Relaxed structures: Im-3m W(110) on P63/mmc Nb2AlC(0001)

6 cells of W(110) on 5 of Nb2AlC(0001), with [1-1-1] along [1-100]; the film is strained by +0.1% and −2.0% in the plane and +0.9% along its normal. The learned potential PET-MAD placed the film on the substrate, for up to three pairs of terminations. DFT then relaxed up to 6 Å on each side of the interface, with the rest of the substrate held and the rest of the film rigid, and the same atoms of each slab alone.

The interface (Al10C10Nb20W36), relaxed in r2SCAN+rVV10:
76
Lattice="0 5.3635 0 -7.7415 -2.6817 0 0 0 38.4" pbc="T T F"
Al -7.737 -0.896 6.551
Al -4.64 -0.896 6.551
Al -6.189 1.786 6.551
Al -3.092 1.786 6.551
Al -1.544 4.467 6.551
Nb -6.194 -1.79 8.766
Nb -4.646 0.892 8.766
Nb -1.549 0.892 8.766
Nb -3.098 3.574 8.766
Nb -0.001 3.574 8.766
C -6.194 0 10.003
C -3.097 0 10.003
C -0.001 0 10.003
C -4.646 2.682 10.003
C -1.549 2.682 10.003
Nb -4.645 -0.894 11.255
Nb -6.193 1.788 11.255
Nb -3.097 1.788 11.255
Nb 0 1.788 11.255
Nb -1.548 4.47 11.255
Al -6.193 -1.788 13.486
Al -4.645 0.894 13.486
Al -1.548 0.894 13.486
Al -3.097 3.576 13.486
Al 0 3.576 13.486
Nb -4.654 -0.906 15.73
Nb -6.189 1.782 15.716
Nb -3.097 1.776 15.728
Nb -0.003 1.792 15.718
Nb -1.565 4.476 15.723
C -7.725 -2.664 16.938
C -6.22 0.002 16.984
C -3.07 -0.017 17.009
C -4.657 2.646 16.969
C -1.565 2.694 16.963
Nb -4.638 0.825 18.219
Nb -1.448 0.934 18.241
Nb -3.163 3.533 18.242
Nb -0.031 3.625 18.188
Nb -6.18 -1.8 18.276
W -4.793 -0.886 20.678
W -7.384 -0.094 20.672
W -2.305 0.855 20.735
W -4.816 1.82 20.713
W -7.401 2.612 20.685
W -2.155 3.556 20.711
W -6.106 -1.815 22.952
W -3.521 -0.026 22.963
W -6.1 0.862 22.971
W -0.932 1.75 22.968
W -3.528 2.667 22.968
W -0.935 4.433 22.951
W -4.812 -0.923 25.22
W -7.39 -0.03 25.209
W -2.23 0.866 25.211
W -4.812 1.761 25.212
W -7.39 2.654 25.22
W -2.229 3.547 25.215
W -6.101 -1.817 27.468
W -3.521 -0.029 27.468
W -6.101 0.864 27.468
W -0.94 1.758 27.468
W -3.521 2.652 27.468
W -0.94 4.44 27.468
W -4.807 -0.922 29.71
W -7.388 -0.028 29.71
W -2.227 0.866 29.71
W -4.807 1.76 29.71
W -7.388 2.654 29.71
W -2.227 3.547 29.71
W -6.095 -1.816 31.881
W -3.515 -0.028 31.881
W -6.095 0.866 31.881
W -0.934 1.76 31.881
W -3.515 2.654 31.881
W -0.934 4.441 31.881

The strained slab of Im-3m W(110) alone (W36), relaxed in r2SCAN+rVV10:
36
Lattice="0 5.3635 0 -7.7415 -2.6817 0 0 0 25.6" pbc="T T F"
W -4.829 -0.932 7.226
W -7.409 -0.038 7.226
W -2.248 0.856 7.226
W -4.829 1.75 7.226
W -7.409 2.643 7.226
W -2.248 3.537 7.226
W -6.12 -1.827 9.411
W -3.539 -0.039 9.411
W -6.12 0.855 9.411
W -0.959 1.749 9.411
W -3.539 2.643 9.411
W -0.959 4.431 9.411
W -4.83 -0.933 11.673
W -7.41 -0.039 11.673
W -2.249 0.855 11.673
W -4.83 1.749 11.673
W -7.41 2.643 11.673
W -2.249 3.537 11.673
W -6.121 -1.826 13.926
W -3.54 -0.039 13.926
W -6.121 0.855 13.926
W -0.96 1.749 13.926
W -3.54 2.643 13.926
W -0.96 4.431 13.926
W -4.827 -0.931 16.169
W -7.407 -0.037 16.169
W -2.246 0.857 16.169
W -4.827 1.75 16.169
W -7.407 2.644 16.169
W -2.246 3.538 16.169
W -6.114 -1.825 18.339
W -3.534 -0.037 18.339
W -6.114 0.857 18.339
W -0.953 1.751 18.339
W -3.534 2.645 18.339
W -0.953 4.432 18.339
